Relaxed surfaces of InSbLa (P4/nmm)

Miller indices refer to the conventional cell with roughly a = 4.6 Å, c = 27.4 Å. A slab's termination, or an adsorbate's site, needn't be the most stable one. Unless it was free, the lattice is the bulk crystal's, which may come from another functional.

A (111) slab (24 In, 24 La and 24 Sb atoms), relaxed in r2SCAN+rVV10:
72
Lattice="6.492 0 0 3.246 27.6399 0 0 0 28.0289" pbc="T T F"
Sb 3.246 4.938 8.346
In 6.492 1.387 8.434
In 3.246 2.015 8.521
La 6.492 4.902 8.504
Sb 6.492 8.094 8.624
La 3.246 8.138 8.79
Sb 3.246 11.361 8.934
La 6.492 11.343 9.081
Sb 6.492 14.596 9.249
In 4.956 26.636 9.277
In 8.028 26.636 9.277
La 3.246 14.579 9.393
Sb 3.246 17.852 9.554
La 6.492 17.791 9.713
Sb 6.492 21.047 9.89
La 3.246 21.009 10.068
In 3.246 24.408 10.597
In 6.492 23.877 10.661
In 6.492 1.698 11.378
In 3.246 1.079 11.453
La 3.246 4.519 11.612
Sb 6.492 4.624 11.647
Sb 3.246 7.762 11.939
La 6.492 7.826 11.921
La 3.246 11.018 12.217
Sb 6.492 11.037 12.25
La 6.492 14.274 12.531
In 4.822 26.377 12.48
In 8.162 26.377 12.48
Sb 3.246 14.248 12.558
La 3.246 17.459 12.842
Sb 6.492 17.522 12.873
Sb 3.246 20.639 13.188
La 6.492 20.762 13.187
In 3.246 23.523 13.54
In 6.492 24.128 13.789
In 6.492 0.843 14.239
In 3.246 1.448 14.489
La 6.492 4.21 14.842
Sb 3.246 4.332 14.841
Sb 6.492 7.449 15.156
La 3.246 7.512 15.187
Sb 3.246 10.724 15.471
La 6.492 10.698 15.498
In 4.916 26.235 15.549
In 8.068 26.235 15.549
Sb 6.492 13.934 15.779
La 3.246 13.953 15.812
La 6.492 17.146 16.108
Sb 3.246 17.209 16.09
Sb 6.492 20.347 16.382
La 3.246 20.453 16.417
In 3.246 23.892 16.576
In 6.492 23.274 16.651
In 3.246 0.564 17.432
In 6.492 1.094 17.368
La 3.246 3.962 17.961
Sb 6.492 3.925 18.139
La 6.492 7.18 18.316
Sb 3.246 7.119 18.475
La 3.246 10.393 18.636
Sb 6.492 10.376 18.78
In 4.782 25.976 18.752
In 8.202 25.976 18.752
La 6.492 13.629 18.948
Sb 3.246 13.611 19.095
La 3.246 16.834 19.239
Sb 6.492 16.877 19.405
La 6.492 20.069 19.525
In 3.246 22.957 19.508
In 6.492 23.585 19.595
Sb 3.246 20.033 19.683

A (001) slab (6 In, 6 La and 6 Sb atoms), relaxed in r2SCAN+rVV10 with the first 10 atoms held:
18
Lattice="4.5906 0 0 0 4.5906 0 0 0 40.205" pbc="T T F"
In 1.148 1.148 12.652
In 3.443 3.443 13.18
La 1.148 1.148 16.064
Sb 3.443 3.443 16.107
Sb 1.148 1.148 19.308
La 3.443 3.443 19.354
La 1.148 1.148 22.589
Sb 3.443 3.443 22.596
Sb 1.148 1.148 25.852
La 3.443 3.443 25.86
In 1.148 1.148 7.822
In 3.443 3.443 8.098
In 3.443 1.148 10.441
In 1.148 3.443 10.441
La 1.148 1.148 29.131
Sb 3.443 3.443 29.117
La 3.443 3.443 32.3
Sb 1.148 1.148 32.424

A (112) slab (24 In, 24 La and 24 Sb atoms), relaxed in r2SCAN+rVV10 with the first 30 atoms held:
72
Lattice="6.492 0 0 0 28.206 0 0 0 29.6586" pbc="T T F"
Sb 0 20.134 12.352
La 3.246 20.177 12.362
La 0 6.748 12.521
Sb 3.246 6.704 12.511
In 0 22.983 13.026
In 3.246 23.497 13.147
Sb 0 9.904 13.268
La 3.246 9.897 13.266
La 0 13.079 14.019
Sb 3.246 13.072 14.017
In 0 27.685 14.138
In 3.246 28.199 14.259
La 3.246 16.228 14.764
Sb 0 16.272 14.774
La 0 2.799 14.923
Sb 3.246 2.842 14.933
In 1.623 25.217 15.222
In 4.869 25.217 15.222
La 0 19.43 15.521
Sb 3.246 19.387 15.511
Sb 0 5.957 15.67
La 3.246 6.001 15.68
In 3.246 22.236 16.185
In 0 22.75 16.306
La 0 9.15 16.425
Sb 3.246 9.157 16.427
Sb 0 12.325 17.176
La 3.246 12.332 17.178
In 3.246 26.938 17.297
In 0 27.452 17.418
In 3.246 1.381 8.362
In 0 0.614 8.468
Sb 3.246 4.353 8.588
La 0 4.306 8.741
In 1.735 26.378 9.154
In 4.757 26.378 9.154
Sb 0 7.456 9.282
La 3.246 7.488 9.445
Sb 3.246 10.67 10.053
In 3.246 23.421 10.092
In 0 23.89 10.125
La 0 10.634 10.178
Sb 0 13.838 10.806
La 3.246 13.818 10.929
In 3.246 0.164 11.212
In 0 0.763 11.414
Sb 3.246 17.046 11.541
La 0 16.965 11.677
La 3.246 3.539 11.763
Sb 0 3.657 11.816
In 1.597 25.853 12.172
In 4.895 25.853 12.172
La 0 15.472 17.922
Sb 3.246 15.521 17.911
La 3.246 2.124 18.006
Sb 0 2.07 18.166
In 1.549 24.623 18.4
In 4.943 24.623 18.4
Sb 0 18.648 18.675
La 0 5.267 18.761
La 3.246 18.68 18.752
Sb 3.246 5.187 18.892
In 3.246 22.189 19.184
In 0 21.613 19.293
La 3.246 8.406 19.51
Sb 0 8.361 19.639
La 0 11.546 20.255
Sb 3.246 11.53 20.379
La 3.246 14.721 20.995
Sb 0 14.673 21.136
La 0 17.729 21.702
Sb 3.246 17.841 21.823

A (112) slab (24 In, 24 La and 24 Sb atoms), relaxed in r2SCAN+rVV10 with the first 34 atoms held:
72
Lattice="6.492 0 0 0 28.206 0 0 0 30.444" pbc="T T F"
Sb 0 20.134 12.352
La 3.246 20.177 12.362
La 0 6.748 12.521
Sb 3.246 6.704 12.511
In 0 22.983 13.026
In 3.246 23.497 13.147
Sb 0 9.904 13.268
La 3.246 9.897 13.266
La 0 13.079 14.019
Sb 3.246 13.072 14.017
In 0 27.685 14.138
In 3.246 28.199 14.259
La 3.246 16.228 14.764
Sb 0 16.272 14.774
La 0 2.799 14.923
Sb 3.246 2.842 14.933
In 1.623 25.217 15.222
In 4.869 25.217 15.222
La 0 19.43 15.521
Sb 3.246 19.387 15.511
Sb 0 5.957 15.67
La 3.246 6.001 15.68
In 3.246 22.236 16.185
In 0 22.75 16.306
La 0 9.15 16.425
Sb 3.246 9.157 16.427
Sb 0 12.325 17.176
La 3.246 12.332 17.178
In 3.246 26.938 17.297
In 0 27.452 17.418
La 0 15.481 17.922
Sb 3.246 15.525 17.933
Sb 0 2.095 18.092
La 3.246 2.052 18.082
In 0 0.887 8.396
In 3.246 1.393 8.616
Sb 3.246 4.302 8.56
La 0 4.32 8.735
In 1.723 26.674 9.064
In 4.769 26.674 9.064
Sb 0 7.463 9.271
La 3.246 7.478 9.448
Sb 3.246 10.651 10.043
La 0 10.635 10.182
Sb 0 13.833 10.795
La 3.246 13.811 10.933
In 3.246 0.182 11.361
In 0 0.751 11.392
Sb 3.246 17.05 11.536
La 0 16.951 11.678
La 3.246 3.545 11.791
Sb 0 3.659 11.807
In 1.566 25.749 11.991
In 4.926 25.749 11.991
In 1.571 24.66 18.468
In 4.921 24.66 18.468
La 3.246 18.679 18.71
La 0 5.253 18.755
Sb 0 18.653 18.779
Sb 3.246 5.153 18.9
In 0 21.725 18.985
In 3.246 22.182 19.276
La 3.246 8.371 19.502
Sb 0 8.337 19.639
La 0 11.501 20.24
Sb 3.246 11.492 20.377
La 3.246 14.647 20.976
Sb 0 14.599 21.143
In 0 20.96 21.702
La 0 17.628 21.794
Sb 3.246 17.751 21.877
In 3.246 20.706 21.95

A (113) slab (24 In, 24 La and 24 Sb atoms), relaxed in r2SCAN+rVV10 with the first 42 atoms held:
72
Lattice="6.492 0 0 3.246 29.1249 0 0 0 31.4156" pbc="T T F"
La 3.246 12.848 12.236
Sb 6.492 12.841 12.234
In 3.246 22.8 12.323
In 6.492 23.299 12.5
Sb 3.246 5.588 13.105
La 6.492 5.631 13.12
Sb 3.246 15.94 13.333
La 6.492 15.897 13.318
In 3.246 27.354 13.938
In 6.492 27.852 14.115
La 3.246 8.68 14.202
Sb 6.492 8.687 14.204
La 3.246 18.997 14.418
Sb 6.492 18.957 14.403
In 4.869 24.784 14.749
In 8.115 24.784 14.749
La 6.492 1.445 15.079
Sb 3.246 1.486 15.094
Sb 3.246 11.756 15.293
La 6.492 11.762 15.295
In 6.492 21.715 15.382
In 3.246 22.213 15.559
La 3.246 4.546 16.179
Sb 6.492 4.502 16.164
La 3.246 14.811 16.377
Sb 6.492 14.855 16.392
In 6.492 26.269 16.998
In 3.246 26.767 17.174
Sb 3.246 7.601 17.264
La 6.492 7.595 17.261
Sb 3.246 17.871 17.463
La 6.492 17.912 17.477
In 4.869 23.698 17.808
In 8.115 23.698 17.808
La 3.246 0.36 18.139
Sb 6.492 0.4 18.153
La 3.246 10.677 18.355
Sb 6.492 10.67 18.352
In 3.246 20.63 18.441
In 6.492 21.128 18.618
Sb 3.246 3.417 19.223
La 6.492 3.46 19.239
In 6.492 0.121 8.389
In 3.246 0.762 8.467
In 4.936 26.69 8.826
In 8.048 26.69 8.826
Sb 3.246 3.69 8.962
La 6.492 3.624 9.088
In 6.492 23.696 9.476
In 3.246 24.07 9.537
Sb 6.492 6.701 9.977
La 3.246 6.705 10.143
Sb 3.246 9.809 11.081
In 6.492 28.311 11.142
La 6.492 9.739 11.213
In 3.246 28.926 11.35
In 4.804 25.764 11.786
In 8.18 25.764 11.786
La 3.246 2.523 12.029
Sb 6.492 2.646 12.073
Sb 3.246 13.748 19.436
La 6.492 13.747 19.442
La 3.246 6.523 20.246
Sb 6.492 6.456 20.382
Sb 6.492 16.873 20.546
La 3.246 16.735 20.563
La 6.492 9.561 21.326
Sb 3.246 9.526 21.444
La 3.246 12.621 22.426
Sb 6.492 12.558 22.536
La 6.492 15.559 23.389
Sb 3.246 15.635 23.537

A (113) slab (24 In, 24 La and 24 Sb atoms), relaxed in r2SCAN+rVV10 with the first 36 atoms held:
72
Lattice="6.492 0 0 3.246 29.1249 0 0 0 30.2747" pbc="T T F"
La 3.246 16.982 12.177
Sb 6.492 17.025 12.192
In 6.492 28.439 12.797
In 3.246 28.937 12.974
Sb 3.246 9.772 13.063
La 6.492 9.765 13.061
Sb 3.246 20.042 13.263
La 6.492 20.083 13.277
In 4.869 25.869 13.608
In 8.115 25.869 13.608
La 3.246 2.53 13.938
Sb 6.492 2.571 13.953
La 3.246 12.848 14.154
Sb 6.492 12.841 14.152
In 3.246 22.8 14.241
In 6.492 23.299 14.418
Sb 3.246 5.588 15.023
La 6.492 5.631 15.038
La 6.492 15.897 15.236
Sb 3.246 15.94 15.252
In 3.246 27.354 15.857
In 6.492 27.852 16.033
La 3.246 8.68 16.12
Sb 6.492 8.687 16.123
La 3.246 18.997 16.336
Sb 6.492 18.957 16.322
In 4.869 24.784 16.667
In 8.115 24.784 16.667
La 6.492 1.445 16.998
Sb 3.246 1.486 17.012
Sb 3.246 11.756 17.211
La 6.492 11.762 17.214
In 6.492 21.715 17.3
In 3.246 22.213 17.477
La 3.246 4.546 18.098
Sb 6.492 4.502 18.082
Sb 6.492 4.767 7.861
La 3.246 4.862 7.984
Sb 3.246 7.848 8.873
La 6.492 7.783 9.004
In 3.246 0.647 9.922
Sb 6.492 10.896 9.968
In 3.246 28.985 10.033
La 3.246 10.868 10.081
In 4.992 26.525 10.62
In 7.992 26.525 10.62
La 6.492 3.569 10.809
Sb 3.246 3.601 10.877
Sb 3.246 13.972 11.032
La 6.492 13.916 11.167
In 6.492 23.53 11.348
In 3.246 24.007 11.457
Sb 6.492 6.648 11.972
La 3.246 6.698 11.982
La 3.246 14.829 18.292
Sb 6.492 14.879 18.303
In 6.492 26.646 18.818
In 3.246 27.122 18.927
La 6.492 7.612 19.108
Sb 3.246 7.556 19.243
Sb 3.246 17.927 19.397
La 6.492 17.959 19.466
In 4.746 24.128 19.655
In 8.238 24.128 19.655
La 3.246 10.66 20.193
In 6.492 21.667 20.242
Sb 6.492 10.632 20.307
In 3.246 20.88 20.353
La 6.492 13.744 21.271
Sb 3.246 13.679 21.401
La 3.246 16.666 22.291
Sb 6.492 16.76 22.414
